Relaxed structures from a DFT study of C on N's site at the inversion domain boundary of the type IDB* on (10-10) in AlN (P63mc)

They can include metastable forms and reference structures, such as a clean host or a free molecule. Learned potentials proposed many of the starting structures, and made any amorphous part.

A guest at one site (Al168CN167, charge -1), relaxed in r2SCAN:
336
Lattice="9.3213 0 0 0 9.9579 0 0 0 37.7299" pbc="T T T"
N 6.214 8.008 0.848
N 0 3.03 0.857
N 3.106 3.03 0.857
N 6.214 3.031 0.854
Al 0 4.93 0.869
Al 3.106 4.93 0.869
Al 6.214 4.929 0.867
N 0 8.009 0.854
N 3.106 8.009 0.854
Al 0.001 9.91 0.868
Al 3.105 9.91 0.868
Al 6.214 9.909 0.858
N 4.665 0.542 1.739
N 7.763 0.542 1.739
N 1.553 0.54 1.752
Al 1.553 2.437 1.77
Al 4.66 2.44 1.765
Al 7.767 2.44 1.765
N 1.553 5.521 1.752
N 4.661 5.519 1.751
N 7.766 5.519 1.751
Al 1.553 7.423 1.766
Al 4.662 7.418 1.758
Al 7.765 7.418 1.758
N 1.553 3.03 3.55
N 4.662 3.033 3.546
N 7.765 3.033 3.546
N 1.553 8.013 3.547
N 4.665 8.009 3.535
N 7.762 8.009 3.535
Al 4.664 9.911 3.546
Al 7.763 9.911 3.546
Al 1.553 4.929 3.561
Al 4.66 4.931 3.561
Al 7.768 4.931 3.561
Al 1.553 9.919 3.574
N 3.128 0.546 4.418
N 6.214 0.541 4.435
N 9.299 0.546 4.418
Al 6.214 2.439 4.449
N 3.107 5.52 4.437
N 6.214 5.522 4.447
N 9.32 5.52 4.437
Al 3.112 7.415 4.441
Al 6.214 7.42 4.444
Al 9.316 7.415 4.441
Al -0.001 2.44 4.462
Al 3.107 2.44 4.462
N 6.214 3.043 6.237
N 3.108 3.07 6.24
N 9.319 3.07 6.24
N 3.147 7.995 6.212
N 6.214 8.018 6.233
N 9.281 7.995 6.212
Al 3.123 9.901 6.246
Al 6.214 9.911 6.247
Al 9.305 9.901 6.246
Al 6.214 4.927 6.256
Al 0.011 4.955 6.261
Al 3.095 4.955 6.261
C 1.553 0.45 7.137
N 4.686 0.541 7.111
N 7.741 0.541 7.111
Al 1.553 2.393 7.111
Al 4.651 2.457 7.105
Al 7.776 2.457 7.105
N 4.667 5.514 7.123
N 7.761 5.514 7.123
N 1.553 5.579 7.11
Al 4.666 7.431 7.105
Al 7.761 7.431 7.105
Al 1.553 7.567 7.121
Al 1.553 0.632 9.014
Al 4.65 0.639 8.989
Al 7.777 0.639 8.989
N 1.553 2.587 9.022
N 4.657 2.563 8.995
N 7.77 2.563 8.995
Al 1.553 5.635 8.98
Al 4.66 5.622 8.997
Al 7.768 5.622 8.997
N 1.553 7.544 9.02
N 4.66 7.543 8.995
N 7.767 7.543 8.995
Al 6.214 3.142 9.848
Al 6.214 8.133 9.85
N 3.123 0.061 9.914
N 6.214 0.062 9.872
N 9.304 0.061 9.914
Al 0.004 3.151 9.854
Al 3.102 3.151 9.854
N 3.109 5.045 9.873
N 6.214 5.036 9.875
N 9.319 5.045 9.873
Al 3.107 8.137 9.86
Al 9.32 8.137 9.86
Al 3.112 0.666 11.675
Al 6.214 0.66 11.658
Al 9.315 0.666 11.675
N 3.11 2.564 11.676
N 6.214 2.559 11.665
N 9.317 2.564 11.676
Al 0 5.641 11.658
Al 3.106 5.641 11.658
Al 6.214 5.641 11.659
N 3.109 7.536 11.674
N 6.214 7.539 11.664
N 9.319 7.536 11.674
N 1.553 0.072 12.575
N 4.666 0.07 12.576
N 7.761 0.07 12.576
Al 1.553 3.149 12.551
Al 4.662 3.149 12.552
Al 7.765 3.149 12.552
N 1.553 5.05 12.564
N 4.662 5.05 12.564
N 7.766 5.05 12.564
Al 1.553 8.129 12.551
Al 4.661 8.129 12.552
Al 7.766 8.129 12.552
Al 1.553 5.64 14.346
Al 4.66 5.64 14.347
Al 7.767 5.64 14.347
Al 1.553 0.662 14.353
Al 4.663 0.662 14.353
Al 7.764 0.662 14.353
N 1.553 2.562 14.361
N 4.662 2.562 14.361
N 7.766 2.562 14.361
N 1.553 7.54 14.36
N 4.661 7.539 14.36
N 7.766 7.539 14.36
Al -0.001 3.151 15.244
Al 3.107 3.151 15.244
Al 6.214 3.151 15.246
Al -0.001 8.129 15.244
Al 3.107 8.129 15.244
Al 6.214 8.129 15.246
N 3.107 0.072 15.259
N 6.214 0.071 15.262
N 9.32 0.072 15.259
N -0.001 5.051 15.254
N 3.107 5.051 15.254
N 6.214 5.051 15.255
Al -0.001 0.661 17.041
Al 3.107 0.661 17.041
Al 6.214 0.661 17.043
N -0.001 2.561 17.049
N 3.107 2.561 17.049
Al -0.001 5.64 17.038
Al 3.107 5.64 17.038
Al 6.214 5.64 17.039
N -0.001 7.54 17.048
N 3.107 7.54 17.048
N 6.214 7.539 17.05
N 6.214 2.561 17.05
N 1.553 0.071 17.945
N 4.66 0.071 17.947
N 7.767 0.071 17.947
Al 1.553 3.15 17.935
Al 4.66 3.15 17.936
Al 7.767 3.15 17.936
N 1.553 5.05 17.943
N 4.66 5.05 17.944
N 7.767 5.05 17.944
Al 1.553 8.129 17.935
Al 4.66 8.129 17.936
Al 7.767 8.129 17.936
Al 1.553 0.659 19.731
Al 4.66 0.659 19.732
Al 7.767 0.659 19.732
N 1.553 2.559 19.737
N 4.66 2.559 19.737
N 7.767 2.559 19.737
Al 1.553 5.638 19.73
Al 4.66 5.638 19.73
Al 7.767 5.638 19.73
N 1.553 7.538 19.737
N 4.66 7.538 19.737
N 7.767 7.538 19.737
N 0 0.069 20.633
N 3.106 0.069 20.633
N 6.214 0.069 20.633
Al 0 3.149 20.626
Al 3.106 3.149 20.626
Al 6.214 3.149 20.626
N 0 5.048 20.632
N 3.106 5.048 20.632
N 6.214 5.048 20.632
Al 0 8.127 20.626
Al 3.106 8.127 20.626
Al 6.214 8.127 20.626
Al 0 0.655 22.424
Al 3.106 0.655 22.424
Al 6.214 0.655 22.424
N 0 2.556 22.425
N 3.106 2.556 22.425
N 6.214 2.556 22.425
Al -0.001 5.634 22.423
Al 3.106 5.634 22.423
Al 6.214 5.634 22.423
N 0 7.535 22.425
N 3.106 7.535 22.425
N 6.214 7.535 22.425
N 1.553 0.066 23.321
N 4.66 0.066 23.321
N 7.767 0.066 23.321
Al 1.553 3.148 23.313
Al 4.66 3.148 23.313
Al 7.767 3.148 23.313
N 1.553 5.045 23.321
N 4.66 5.045 23.321
N 7.767 5.045 23.321
Al 1.553 8.127 23.313
Al 4.66 8.127 23.313
Al 7.767 8.127 23.313
Al 1.553 0.655 25.12
Al 4.66 0.655 25.12
Al 7.767 0.655 25.12
N 1.553 2.545 25.11
N 4.66 2.545 25.11
N 7.767 2.545 25.11
Al 1.553 5.634 25.12
Al 4.66 5.634 25.12
Al 7.767 5.634 25.12
N 1.553 7.524 25.11
N 4.66 7.524 25.11
N 7.767 7.524 25.11
N -0.001 0.071 25.984
N 3.107 0.071 25.984
N 6.214 0.071 25.984
Al -0.001 3.13 25.978
Al 3.107 3.13 25.978
Al 6.214 3.13 25.978
N -0.001 5.05 25.984
N 3.107 5.05 25.984
N 6.214 5.05 25.984
Al -0.001 8.109 25.977
Al 3.107 8.109 25.977
Al 6.214 8.109 25.977
N -0.001 3.027 27.856
N 3.107 3.027 27.856
N 6.214 3.027 27.856
Al -0.001 4.948 27.865
Al 3.107 4.948 27.865
Al 6.214 4.948 27.865
N -0.001 8.006 27.856
N 3.107 8.006 27.856
N 6.214 8.006 27.856
Al -0.001 9.927 27.865
Al 3.107 9.927 27.865
Al 6.214 9.927 27.865
N 1.553 0.553 28.73
N 4.66 0.553 28.73
N 7.767 0.553 28.73
Al 1.553 2.443 28.722
Al 4.66 2.443 28.723
Al 7.767 2.443 28.723
N 1.553 5.532 28.731
N 4.66 5.532 28.731
N 7.767 5.532 28.731
Al 1.553 7.422 28.722
Al 4.66 7.422 28.722
Al 7.767 7.422 28.722
N 1.553 3.033 30.519
N 4.66 3.033 30.519
N 7.767 3.033 30.519
Al 1.553 4.93 30.53
Al 4.66 4.93 30.53
Al 7.767 4.93 30.53
N 1.553 8.012 30.519
N 4.66 8.012 30.519
N 7.767 8.012 30.519
Al 1.553 9.909 30.529
Al 4.66 9.909 30.53
Al 7.767 9.909 30.53
N 0 0.543 31.415
N 3.106 0.543 31.415
N 6.214 0.543 31.415
Al 0 2.444 31.419
Al 3.107 2.444 31.419
Al 6.214 2.444 31.419
N 0 5.522 31.415
N 3.107 5.522 31.415
N 6.214 5.522 31.416
Al 0 7.423 31.419
Al 3.107 7.423 31.419
Al 6.214 7.423 31.419
N 0 3.031 33.208
N 3.106 3.031 33.208
N 6.214 3.031 33.208
Al 0 4.93 33.216
Al 3.106 4.93 33.216
Al 6.214 4.93 33.216
N 0 8.01 33.207
N 3.106 8.01 33.207
N 6.214 8.01 33.207
Al 0 9.91 33.215
Al 3.106 9.91 33.215
Al 6.214 9.91 33.216
N 1.553 0.541 34.103
N 4.66 0.541 34.102
N 7.768 0.541 34.102
Al 1.553 2.441 34.112
Al 4.66 2.441 34.112
Al 7.768 2.441 34.112
N 1.553 5.52 34.104
N 4.66 5.52 34.103
N 7.768 5.52 34.103
Al 1.553 7.42 34.111
Al 4.66 7.42 34.111
Al 7.768 7.42 34.111
N 1.553 3.03 35.897
N 4.659 3.03 35.896
N 7.768 3.03 35.896
Al 1.553 4.93 35.907
Al 4.66 4.929 35.907
Al 7.768 4.929 35.907
N 1.553 8.009 35.895
N 4.659 8.009 35.894
N 7.768 8.009 35.894
Al 1.553 9.909 35.906
Al 4.659 9.909 35.904
Al 7.769 9.909 35.904
N 0 0.54 36.791
N 3.106 0.54 36.791
N 6.214 0.541 36.785
Al 0 2.44 36.805
Al 3.106 2.44 36.805
Al 6.214 2.44 36.803
N 0 5.519 36.793
N 3.107 5.519 36.793
N 6.214 5.519 36.79
Al 0 7.419 36.803
Al 3.106 7.419 36.803
Al 6.214 7.418 36.799

A guest at one site (Al168CN167, charge -1), relaxed in r2SCAN:
336
Lattice="9.3213 0 0 0 9.9579 0 0 0 37.7299" pbc="T T T"
N 0 3.039 0.847
N 3.112 3.039 0.847
N 6.208 3.039 0.847
Al 0 4.939 0.87
Al 3.107 4.938 0.87
Al 6.214 4.938 0.87
N 0 8.018 0.857
N 3.108 8.018 0.855
N 6.212 8.018 0.855
Al 0 9.919 0.869
Al 3.108 9.917 0.867
Al 6.212 9.917 0.867
N 1.557 0.55 1.745
N 7.764 0.55 1.745
N 4.66 0.55 1.755
Al 1.557 2.451 1.755
Al 4.66 2.452 1.768
Al 7.764 2.451 1.755
N 1.554 5.531 1.751
N 4.66 5.528 1.756
N 7.766 5.531 1.751
Al 1.554 7.428 1.766
Al 4.66 7.428 1.766
Al 7.766 7.428 1.766
N 1.564 3.043 3.519
N 7.756 3.043 3.519
N 1.563 8.025 3.545
N 4.66 8.022 3.549
N 7.757 8.025 3.545
N 4.66 3.038 3.553
Al 1.543 4.94 3.566
Al 4.66 4.936 3.565
Al 7.778 4.94 3.566
Al 1.556 9.923 3.555
Al 4.66 9.927 3.566
Al 7.765 9.923 3.555
N 0 0.529 4.417
N 3.106 5.528 4.449
N 6.214 5.528 4.449
N 0 5.571 4.433
Al 3.107 7.424 4.449
Al 6.214 7.424 4.449
N 3.106 0.557 4.453
N 6.214 0.557 4.453
Al -0.001 2.449 4.451
Al 3.095 2.46 4.46
Al 6.225 2.46 4.46
Al -0.001 7.453 4.452
C -0.001 3.027 6.248
N 3.117 8.031 6.236
N 6.203 8.031 6.236
N -0.001 8.067 6.239
Al -0.001 0.023 6.254
N 3.128 3.048 6.256
N 6.192 3.048 6.256
Al -0.001 4.926 6.257
Al 3.096 4.936 6.261
Al 6.224 4.936 6.261
Al 3.112 9.916 6.258
Al 6.208 9.916 6.258
N 1.579 0.5 7.149
N 4.66 0.539 7.131
N 7.742 0.5 7.149
Al 1.555 2.449 7.119
Al 7.765 2.449 7.119
Al 4.66 2.462 7.12
N 4.66 5.522 7.119
N 1.564 5.575 7.114
N 7.756 5.575 7.114
Al 4.66 7.436 7.108
Al 1.55 7.478 7.11
Al 7.77 7.478 7.11
Al 1.56 0.629 9.008
Al 4.66 0.638 9.004
Al 7.76 0.629 9.008
N 1.572 2.536 9.03
N 7.748 2.536 9.03
N 4.66 2.556 9.012
Al 1.553 5.629 8.98
Al 4.66 5.615 8.991
Al 7.767 5.629 8.98
N 4.66 7.536 8.999
N 1.553 7.551 9.008
N 7.767 7.551 9.008
Al -0.001 3.135 9.833
N 3.115 0.048 9.89
N 6.205 0.048 9.89
N -0.001 0.053 9.886
Al 3.108 3.14 9.864
Al 6.213 3.14 9.864
N -0.001 5.033 9.861
N 3.105 5.034 9.872
N 6.215 5.034 9.872
Al -0.001 8.127 9.86
Al 3.109 8.121 9.858
Al 6.211 8.121 9.858
Al -0.001 5.628 11.65
Al -0.001 0.66 11.662
Al 3.109 0.656 11.667
Al 6.211 0.656 11.667
N -0.001 2.556 11.667
N 3.111 2.552 11.68
N 6.209 2.552 11.68
Al 3.106 5.632 11.657
Al 6.214 5.632 11.657
N -0.001 7.527 11.67
N 3.108 7.528 11.671
N 6.212 7.528 11.671
Al 1.551 3.14 12.549
Al 7.769 3.14 12.549
N 1.552 0.062 12.566
N 4.66 0.061 12.572
N 7.768 0.062 12.566
Al 4.66 3.142 12.559
N 1.552 5.041 12.561
N 4.66 5.043 12.564
N 7.768 5.041 12.561
Al 1.552 8.119 12.55
Al 4.66 8.119 12.553
Al 7.768 8.119 12.55
Al 1.553 0.654 14.348
Al 7.767 0.654 14.348
Al 1.552 5.632 14.344
Al 4.66 5.633 14.347
Al 7.768 5.633 14.344
Al 4.66 0.654 14.352
N 1.552 2.554 14.359
N 4.66 2.554 14.365
N 7.768 2.554 14.359
N 1.553 7.532 14.358
N 4.66 7.532 14.36
N 7.767 7.532 14.358
Al -0.001 3.143 15.243
Al 3.105 3.144 15.245
Al 6.215 3.144 15.245
Al -0.001 8.122 15.243
Al 3.106 8.122 15.244
Al 6.214 8.122 15.244
N -0.001 0.064 15.255
N 3.106 0.064 15.256
N 6.214 0.064 15.256
N -0.001 5.043 15.252
N 3.106 5.044 15.252
N 6.214 5.044 15.252
Al -0.001 0.655 17.038
Al 3.106 0.655 17.039
Al 6.214 0.655 17.039
N -0.001 2.555 17.047
N 3.106 2.555 17.048
N 6.214 2.555 17.048
Al -0.001 5.633 17.037
Al 3.106 5.633 17.037
Al 6.214 5.633 17.037
N -0.001 7.533 17.046
N 3.106 7.533 17.047
N 6.214 7.533 17.047
N 1.553 0.065 17.943
N 4.66 0.065 17.943
N 7.767 0.065 17.943
Al 1.553 3.144 17.935
Al 4.66 3.144 17.935
Al 7.767 3.144 17.935
N 1.553 5.044 17.942
N 4.66 5.044 17.941
N 7.767 5.044 17.942
Al 1.553 8.123 17.935
Al 4.66 8.123 17.935
Al 7.767 8.123 17.935
Al 1.553 0.654 19.73
Al 4.66 0.654 19.73
Al 7.767 0.654 19.73
N 1.553 2.554 19.735
N 4.66 2.554 19.735
N 7.767 2.554 19.735
Al 1.553 5.633 19.729
Al 4.66 5.633 19.729
Al 7.767 5.633 19.729
N 1.553 7.533 19.735
N 4.66 7.533 19.735
N 7.767 7.533 19.735
N -0.001 0.065 20.631
N 3.106 0.065 20.631
N 6.214 0.065 20.631
Al -0.001 3.144 20.626
Al 3.106 3.144 20.625
Al 6.214 3.144 20.625
N -0.001 5.044 20.631
N 3.106 5.044 20.63
N 6.214 5.044 20.63
Al -0.001 8.123 20.625
Al 3.106 8.123 20.625
Al 6.214 8.123 20.625
Al -0.001 0.652 22.422
Al 3.106 0.652 22.422
Al 6.214 0.652 22.422
N -0.001 2.553 22.423
N 3.106 2.553 22.423
N 6.214 2.553 22.423
Al -0.001 5.631 22.422
Al 3.106 5.631 22.422
Al 6.214 5.631 22.422
N -0.001 7.532 22.423
N 3.106 7.532 22.423
N 6.214 7.532 22.423
N 1.553 0.063 23.319
N 4.66 0.063 23.319
N 7.767 0.063 23.319
Al 1.553 3.145 23.312
Al 4.66 3.145 23.312
Al 7.767 3.145 23.312
N 1.553 5.042 23.319
N 4.66 5.042 23.319
N 7.767 5.042 23.319
Al 1.553 8.124 23.312
Al 4.66 8.124 23.312
Al 7.767 8.124 23.312
Al 1.553 0.653 25.119
Al 4.66 0.653 25.119
Al 7.767 0.653 25.119
N 1.553 2.543 25.108
N 4.66 2.543 25.108
N 7.767 2.543 25.108
Al 1.553 5.632 25.119
Al 4.66 5.632 25.119
Al 7.767 5.632 25.119
N 1.553 7.522 25.108
N 4.66 7.522 25.108
N 7.767 7.522 25.108
N -0.001 0.069 25.982
N 3.107 0.069 25.982
N 6.214 0.069 25.982
Al -0.001 3.128 25.977
Al 3.107 3.128 25.977
Al 6.214 3.128 25.977
N -0.001 5.048 25.982
N 3.107 5.048 25.982
N 6.214 5.048 25.982
Al -0.001 8.107 25.977
Al 3.107 8.107 25.977
Al 6.214 8.107 25.977
N -0.001 3.027 27.855
N 3.107 3.027 27.855
N 6.214 3.027 27.855
Al -0.001 4.947 27.864
Al 3.107 4.948 27.864
Al 6.214 4.948 27.864
N -0.001 8.006 27.855
N 3.107 8.006 27.855
N 6.214 8.006 27.855
Al -0.001 9.926 27.864
Al 3.107 9.926 27.864
Al 6.214 9.926 27.864
N 1.553 0.554 28.729
N 4.66 0.554 28.729
N 7.767 0.554 28.729
Al 1.553 2.444 28.722
Al 4.66 2.444 28.722
Al 7.767 2.444 28.722
N 1.553 5.533 28.729
N 4.66 5.533 28.729
N 7.767 5.533 28.729
Al 1.553 7.423 28.722
Al 4.66 7.423 28.722
Al 7.767 7.423 28.722
N 1.553 3.035 30.517
N 4.66 3.035 30.517
N 7.767 3.035 30.517
Al 1.553 4.932 30.53
Al 4.66 4.932 30.529
Al 7.767 4.932 30.53
N 1.553 8.014 30.518
N 4.66 8.014 30.518
N 7.767 8.014 30.518
Al 1.553 9.911 30.529
Al 4.66 9.911 30.529
Al 7.767 9.911 30.529
N 0 0.546 31.414
N 3.107 0.546 31.413
N 6.214 0.546 31.413
Al 0 2.447 31.419
Al 3.106 2.447 31.418
Al 6.214 2.447 31.418
N 0 5.525 31.414
N 3.107 5.525 31.414
N 6.214 5.525 31.414
Al 0 7.426 31.42
Al 3.107 7.426 31.419
Al 6.214 7.426 31.419
N 0 3.035 33.206
N 3.106 3.035 33.205
N 6.214 3.035 33.205
Al 0 4.935 33.217
Al 3.107 4.935 33.216
Al 6.214 4.935 33.216
N 0 8.014 33.207
N 3.106 8.014 33.207
N 6.214 8.014 33.207
Al 0 9.914 33.216
Al 3.106 9.913 33.215
Al 6.214 9.913 33.215
N 1.553 0.546 34.102
N 4.66 0.546 34.101
N 7.767 0.546 34.102
Al 1.553 2.446 34.111
Al 4.66 2.446 34.109
Al 7.767 2.446 34.111
N 1.553 5.525 34.103
N 4.66 5.525 34.102
N 7.767 5.525 34.103
Al 1.553 7.425 34.113
Al 4.66 7.425 34.112
Al 7.767 7.425 34.113
N 1.554 3.036 35.893
N 4.66 3.037 35.89
N 7.766 3.036 35.893
Al 1.553 4.936 35.908
Al 4.66 4.936 35.907
Al 7.767 4.936 35.908
N 1.553 8.015 35.896
N 4.66 8.015 35.895
N 7.767 8.015 35.896
Al 1.553 9.915 35.907
Al 4.66 9.914 35.905
Al 7.767 9.915 35.907
N 0 0.547 36.79
N 3.108 0.547 36.789
N 6.212 0.547 36.789
Al 0 2.447 36.8
Al 3.109 2.448 36.8
Al 6.211 2.448 36.8
N 0 5.527 36.791
N 3.107 5.527 36.792
N 6.213 5.527 36.792
Al 0 7.427 36.806
Al 3.107 7.426 36.804
Al 6.213 7.426 36.804

A guest at one site (Al168CN167, charge -1), relaxed in r2SCAN:
336
Lattice="9.3213 0 0 0 9.9579 0 0 0 37.7299" pbc="T T T"
N 3.112 8.018 0.847
N 6.208 8.018 0.847
N 0 3.04 0.86
N 3.109 3.043 0.855
N 6.212 3.043 0.855
Al 0 4.938 0.87
Al 3.106 4.939 0.869
Al 6.214 4.939 0.869
N 0 8.024 0.857
Al 0 9.929 0.882
Al 3.111 9.92 0.856
Al 6.209 9.92 0.856
N 1.575 0.554 1.728
N 4.66 0.551 1.745
N 7.746 0.554 1.728
N 1.553 5.535 1.746
N 7.767 5.535 1.746
Al 1.554 2.45 1.775
Al 4.66 2.451 1.763
Al 7.767 2.45 1.775
N 4.66 5.531 1.757
Al 1.557 7.431 1.757
Al 4.66 7.431 1.761
Al 7.763 7.431 1.757
N 1.564 3.083 3.546
N 7.756 3.083 3.546
N 1.582 7.995 3.534
N 4.66 8.019 3.547
N 7.739 7.995 3.534
N 4.66 3.043 3.551
Al 4.66 4.939 3.561
Al 1.549 4.969 3.561
Al 7.771 4.969 3.561
Al 1.554 9.918 3.555
Al 4.66 9.922 3.552
Al 7.766 9.918 3.555
N 3.131 0.553 4.444
N 6.19 0.553 4.444
Al 0 2.435 4.445
Al 3.097 2.446 4.438
Al 6.223 2.446 4.438
Al 3.111 7.426 4.443
Al 6.209 7.426 4.443
Al 0 7.499 4.446
C -0.001 0.529 4.454
N 3.114 5.532 4.459
N 6.206 5.532 4.459
N 0 5.57 4.454
N 3.105 3.042 6.247
N 6.215 3.042 6.247
Al 0 4.961 6.249
N 3.107 8.028 6.244
N 6.213 8.028 6.244
Al 3.097 9.923 6.241
Al 6.223 9.923 6.241
N 0 3.084 6.264
Al 3.106 4.932 6.252
Al 6.214 4.932 6.252
N 0 8.001 6.282
Al 0 9.91 6.255
N 4.66 0.534 7.123
Al 1.543 2.451 7.105
Al 4.66 2.451 7.103
Al 7.778 2.451 7.105
N 1.563 5.523 7.129
N 4.66 5.52 7.124
N 7.758 5.523 7.129
Al 1.557 7.441 7.115
Al 4.66 7.445 7.105
Al 7.764 7.441 7.115
N 1.565 0.532 7.158
N 7.755 0.532 7.158
Al 1.557 0.642 9.008
Al 4.66 0.636 8.992
Al 7.763 0.642 9.008
N 1.553 2.563 9.006
N 4.66 2.557 8.998
N 7.767 2.563 9.006
Al 1.555 5.616 8.996
Al 4.66 5.619 8.993
Al 7.765 5.616 8.996
N 1.556 7.536 9.01
N 4.66 7.539 9
N 7.764 7.536 9.01
N -0.001 0.055 9.886
N 3.111 0.054 9.886
N 6.209 0.054 9.886
Al -0.001 3.145 9.853
Al 3.108 3.143 9.852
Al 6.213 3.143 9.852
N -0.001 5.035 9.877
N 3.109 5.033 9.877
N 6.211 5.033 9.877
Al -0.001 8.123 9.854
Al 3.108 8.123 9.857
Al 6.213 8.123 9.857
Al -0.001 0.656 11.665
Al 3.109 0.656 11.665
Al 6.211 0.656 11.665
N -0.001 2.554 11.67
N 3.108 2.553 11.669
N 6.213 2.553 11.669
Al -0.001 5.635 11.66
Al 3.107 5.634 11.661
Al 6.213 5.634 11.661
N -0.001 7.532 11.67
N 3.108 7.531 11.67
N 6.212 7.531 11.67
N 1.554 0.064 12.567
N 4.66 0.064 12.57
N 7.766 0.064 12.567
Al 1.553 3.142 12.551
Al 4.66 3.142 12.552
Al 7.767 3.142 12.551
N 1.553 5.043 12.563
N 4.66 5.043 12.565
N 7.767 5.043 12.563
Al 1.553 8.121 12.552
Al 4.66 8.121 12.554
Al 7.767 8.121 12.552
Al 1.553 0.655 14.35
Al 7.767 0.655 14.35
Al 1.553 5.634 14.348
Al 4.66 5.634 14.349
Al 7.767 5.634 14.348
Al 4.66 0.655 14.352
N 1.553 2.555 14.357
N 4.66 2.555 14.358
N 7.767 2.555 14.357
N 1.553 7.533 14.358
N 4.66 7.533 14.359
N 7.767 7.533 14.358
Al -0.001 3.144 15.244
Al 3.106 3.144 15.245
Al 6.214 3.144 15.245
Al -0.001 8.123 15.244
Al 3.106 8.123 15.245
Al 6.214 8.123 15.245
N -0.001 0.065 15.254
N 3.106 0.065 15.255
N 6.214 0.065 15.255
N -0.001 5.044 15.252
N 3.106 5.044 15.253
N 6.214 5.044 15.253
Al -0.001 0.655 17.04
Al 3.106 0.655 17.04
Al 6.214 0.655 17.04
N -0.001 2.555 17.046
N 3.106 2.555 17.046
N 6.214 2.555 17.046
Al -0.001 5.634 17.039
Al 3.106 5.634 17.039
Al 6.214 5.634 17.039
N -0.001 7.534 17.046
N 3.106 7.534 17.046
N 6.214 7.534 17.046
N 1.553 0.065 17.942
N 4.66 0.065 17.942
N 7.767 0.065 17.942
Al 1.553 3.145 17.936
Al 4.66 3.145 17.936
Al 7.767 3.145 17.936
N 1.553 5.044 17.942
N 4.66 5.044 17.942
N 7.767 5.044 17.942
Al 1.553 8.123 17.936
Al 4.66 8.123 17.936
Al 7.767 8.123 17.936
Al 1.553 0.654 19.731
Al 4.66 0.654 19.731
Al 7.767 0.654 19.731
N 1.553 2.554 19.734
N 4.66 2.554 19.734
N 7.767 2.554 19.734
Al 1.553 5.633 19.731
Al 4.66 5.633 19.731
Al 7.767 5.633 19.731
N 1.553 7.533 19.734
N 4.66 7.533 19.734
N 7.767 7.533 19.734
N -0.001 0.064 20.63
N 3.107 0.064 20.63
N 6.214 0.064 20.63
Al -0.001 3.144 20.627
Al 3.107 3.144 20.627
Al 6.214 3.144 20.627
N -0.001 5.043 20.63
N 3.107 5.043 20.63
N 6.214 5.043 20.63
Al -0.001 8.123 20.627
Al 3.107 8.123 20.627
Al 6.214 8.123 20.627
Al -0.001 0.651 22.424
Al 3.107 0.651 22.424
Al 6.214 0.651 22.424
N -0.001 2.552 22.423
N 3.107 2.552 22.423
N 6.214 2.552 22.423
Al -0.001 5.63 22.424
Al 3.107 5.63 22.423
Al 6.214 5.63 22.423
N -0.001 7.531 22.423
N 3.107 7.531 22.423
N 6.214 7.531 22.423
N 1.553 0.062 23.319
N 4.66 0.062 23.319
N 7.767 0.062 23.319
Al 1.553 3.144 23.313
Al 4.66 3.144 23.313
Al 7.767 3.144 23.313
N 1.553 5.041 23.319
N 4.66 5.041 23.319
N 7.767 5.041 23.319
Al 1.553 8.123 23.313
Al 4.66 8.123 23.313
Al 7.767 8.123 23.313
Al 1.553 0.652 25.12
Al 4.66 0.652 25.12
Al 7.767 0.652 25.12
N 1.553 2.542 25.108
N 4.66 2.542 25.108
N 7.767 2.542 25.108
Al 1.553 5.631 25.12
Al 4.66 5.631 25.12
Al 7.767 5.631 25.12
N 1.553 7.521 25.107
N 4.66 7.521 25.108
N 7.767 7.521 25.107
N 0 0.068 25.981
N 3.107 0.068 25.981
N 6.214 0.068 25.981
Al 0 3.127 25.978
Al 3.107 3.127 25.979
Al 6.214 3.127 25.979
N 0 5.047 25.982
N 3.107 5.047 25.982
N 6.214 5.047 25.982
Al 0 8.106 25.978
Al 3.107 8.106 25.978
Al 6.214 8.106 25.978
N 0 3.026 27.854
N 3.107 3.026 27.855
N 6.214 3.026 27.855
Al 0 4.946 27.865
Al 3.107 4.946 27.866
Al 6.214 4.946 27.866
N 0 8.005 27.854
N 3.107 8.005 27.854
N 6.214 8.005 27.854
Al 0 9.925 27.865
Al 3.107 9.925 27.865
Al 6.214 9.925 27.865
N 1.553 0.553 28.728
N 4.66 0.553 28.728
N 7.768 0.553 28.728
Al 1.553 2.443 28.724
Al 4.66 2.443 28.724
Al 7.767 2.443 28.724
N 1.553 5.532 28.728
N 4.66 5.532 28.728
N 7.767 5.532 28.728
Al 1.553 7.422 28.723
Al 4.66 7.422 28.724
Al 7.767 7.422 28.723
N 1.553 3.035 30.517
N 4.66 3.035 30.518
N 7.768 3.035 30.517
Al 1.553 4.932 30.531
Al 4.66 4.932 30.531
Al 7.768 4.932 30.531
N 1.553 8.014 30.517
N 4.66 8.014 30.517
N 7.768 8.014 30.517
Al 1.553 9.911 30.53
Al 4.66 9.911 30.53
Al 7.768 9.911 30.53
N 0 0.546 31.413
N 3.106 0.546 31.412
N 6.214 0.546 31.412
Al 0 2.447 31.421
Al 3.106 2.447 31.421
Al 6.214 2.447 31.421
N 0 5.525 31.414
N 3.107 5.525 31.413
N 6.214 5.525 31.413
Al 0 7.426 31.42
Al 3.106 7.426 31.42
Al 6.214 7.426 31.42
N 0 3.036 33.207
N 3.106 3.036 33.206
N 6.215 3.036 33.206
Al 0 4.935 33.218
Al 3.106 4.935 33.218
Al 6.214 4.935 33.218
N 0 8.015 33.206
N 3.106 8.015 33.205
N 6.215 8.015 33.205
Al 0 9.915 33.217
Al 3.106 9.914 33.215
Al 6.215 9.914 33.215
N 1.553 0.547 34.101
N 4.66 0.548 34.095
N 7.768 0.547 34.101
Al 1.553 2.447 34.115
Al 4.66 2.447 34.112
Al 7.768 2.447 34.115
N 1.553 5.526 34.103
N 4.66 5.525 34.101
N 7.767 5.526 34.103
Al 1.553 7.426 34.113
Al 4.66 7.425 34.109
Al 7.768 7.426 34.113
N 1.552 3.038 35.897
N 4.66 3.038 35.894
N 7.768 3.038 35.897
Al 1.553 4.937 35.909
Al 4.66 4.937 35.907
Al 7.768 4.937 35.909
N 1.553 8.017 35.895
N 4.66 8.016 35.889
N 7.768 8.017 35.895
Al 1.552 9.918 35.909
Al 4.66 9.916 35.898
Al 7.768 9.918 35.909
N 0 0.549 36.791
N 3.111 0.55 36.779
N 6.209 0.55 36.779
Al 0 2.447 36.81
Al 3.107 2.449 36.805
Al 6.214 2.449 36.805
N 0 5.53 36.792
N 3.108 5.528 36.791
N 6.213 5.528 36.791
Al 0 7.431 36.807
Al 3.108 7.427 36.8
Al 6.212 7.427 36.8
